Crystal record: CsRbPdH2 (Cmcm)

CsRbPdH2 was derived from Cs2PdH2 (I4/mmm; itself a constructed crystal) by replacing 50% of the Cs by Rb in an ordered pattern.

VASP relaxed the cell in HSE06, with PBE PAW potentials (H, Rb_sv, Pd, Cs_sv), a 520 eV cutoff, Gaussian smearing of 0.02 eV, 25% exact exchange screened at 0.2 1/Å, and energies, forces and stresses corrected to twice the k-points along each axis by r2SCAN's change. A copy was also relaxed with r2SCAN (VASP).

Computing times, on virtual CPUs of a shared Intel Xeon server
Method | k-points | One run
HSE06 (VASP) | 2×2×2 | not given
r2SCAN (VASP) | 4×4×4 | not given
SCAN (GPAW) | 4×4×4 | 6.6 min on 2 CPUs
LC-ωPBE (VASP) | 2×2×2 | not given
One run is the wall time to compute the 10-atom cell from scratch, at fixed geometry with those k-points, plus any analysis of its bands, orbitals and charges, which differs between methods. Semilocal runs correct the energies, forces and stresses of HSE06 (VASP) for a coarse k-mesh, and a single run's time leaves them out.

The HSE06 k-mesh is coarse, which can put its gap about 0.1 eV off.

The crystal is orthorhombic (Cmcm). Its primitive cell in POSCAR format:
CsRbPdH2
1.0
4.4621 4.4621 0
4.4412 -4.4412 0
-2.2311 -2.2311 -6.5816
H Pd Cs Rb
4 2 2 2
Direct
0.8807 0 0.7614
0.3612 0.5 0.7224
0.6193 0.5 0.2386
0.1388 0 0.2776
0.0092 0 0.0184
0.4908 0.5 0.9816
0.6409 0 0.2818
0.8591 0.5 0.7182
0.1332 0.5 0.2664
0.3668 0 0.7336

Property | Method and value
Band gap (eV) | HSE06 gives 1.88, r2SCAN gives 1.48
Formation energy (eV/atom) | HSE06 gives −0.309, r2SCAN gives −0.297
Volume per atom (Å³) | HSE06 gives 26.09, r2SCAN gives 25.46
Bulk modulus (GPa) | HSE06 gives 14, r2SCAN gives 15

LC-ωPBE typically makes a semiconductor's gap 4.5 eV too wide. The hybrid LC-ωPBE in the program VASP disagrees on the band gap, giving 6.23 eV. N12 in the program VASP disagrees on the formation energy, giving −0.094 eV/atom.

At 0 K, PBEsol in the program VASP finds no imaginary vibration at the zone centre, though N12 in the program VASP finds it unstable, with imaginary vibration at the zone centre (down to 166i cm⁻¹). Its HSE06 energy of mixing from Cs2PdH2 and Rb2PdH2 in the I4/mmm structure is +5 meV/atom.